Relaxed structures: P42/mnm TaO2(110) on Pm-3m PbTiO3(100)

4 cells of TaO2(110) on 5 of PbTiO3(100), with [001] along [011]; the film is strained by −0.7% and −2.6% in the plane and +1.0% along its normal. The learned potential PET-MAD placed the film on the substrate, for up to three pairs of terminations. DFT then relaxed up to 6 Å on each side of the interface, with the rest of the substrate held and the rest of the film rigid, and the same atoms of each slab alone.

The strained slab of P42/mnm TaO2(110) alone (64 O and 32 Ta atoms), relaxed in r2SCAN+rVV10:
96
Lattice="3.9296 3.9296 0 -11.7887 7.8592 0 0 0 26.88" pbc="T T F"
O -1.963 1.968 6.672
O 0.003 3.913 6.672
O -7.056 7.078 6.653
O -4.726 8.627 6.652
O -6.374 4.495 7.813
O -9.337 7.287 7.808
O 0.426 1.536 7.91
O 2.475 3.406 7.864
O -2.463 4.44 7.885
Ta -7.857 5.887 7.938
O -0.419 6.312 7.897
O -4.434 6.361 7.949
O -7.345 9.346 7.943
Ta -1.048 3.008 7.99
Ta 1.054 4.836 7.979
Ta -5.89 7.849 7.963
Ta -2.398 6.451 8.271
Ta -9.378 9.259 8.275
Ta -4.456 4.358 8.363
Ta -7.325 11.346 8.361
O -1.976 1.951 9.501
O 0.015 3.928 9.503
O -6.91 6.886 9.503
O -4.875 8.82 9.502
O -2.486 6.388 10.112
O -9.286 9.34 10.112
O -4.407 4.424 10.191
O -7.387 11.279 10.187
O 0.094 1.836 11.491
O -8.99 6.947 11.54
Ta -1.913 2.01 11.632
Ta -0.054 3.869 11.63
O 2.033 3.858 11.617
O -2.096 4.037 11.553
O -6.719 4.816 11.588
O -0.048 5.942 11.579
Ta -6.937 6.824 11.592
O -4.883 6.8 11.597
O -6.923 8.919 11.629
Ta -4.854 8.881 11.59
Ta -3.435 5.479 11.733
Ta -1.478 7.288 11.729
Ta -10.268 8.393 11.733
Ta -8.376 10.278 11.729
O -4.417 4.42 13.218
O -2.453 6.385 13.218
O -9.329 9.332 13.218
O -7.365 11.296 13.218
O -1.958 1.962 13.688
O 0.007 3.927 13.688
O -6.87 6.874 13.688
O -4.905 8.839 13.688
Ta -0.98 2.947 15.16
Ta -4.416 4.423 15.246
Ta 0.985 4.911 15.16
Ta -7.857 5.894 15.16
Ta -2.451 6.387 15.246
Ta -5.892 7.859 15.16
Ta -9.328 9.335 15.246
Ta -7.363 11.299 15.246
O 0.416 1.558 15.336
O 2.381 3.523 15.336
O -2.37 4.341 15.32
O -6.461 4.505 15.336
O -0.406 6.306 15.32
O -4.496 6.47 15.336
O -9.247 7.288 15.32
O -7.282 9.253 15.32
O -1.965 1.97 16.734
O 0 3.935 16.734
O -6.877 6.882 16.734
O -4.912 8.847 16.734
O -4.401 4.406 17.408
O -2.436 6.371 17.408
O -9.313 9.318 17.408
O -7.348 11.283 17.408
Ta -1.95 1.95 18.574
Ta 0.015 3.914 18.574
Ta -6.862 6.862 18.574
Ta -4.897 8.826 18.574
Ta -3.417 5.383 18.92
Ta -1.453 7.348 18.92
Ta -10.294 8.33 18.92
Ta -8.329 10.295 18.92
O 0.029 1.934 19.042
O 1.994 3.898 19.042
O -6.848 4.881 19.042
O -4.883 6.846 19.042
O -1.96 3.925 19.07
O 0.005 5.89 19.07
O -8.837 6.872 19.07
O -6.872 8.837 19.07
O -4.414 4.415 20.213
O -2.449 6.38 20.213
O -9.326 9.327 20.213
O -7.361 11.292 20.213
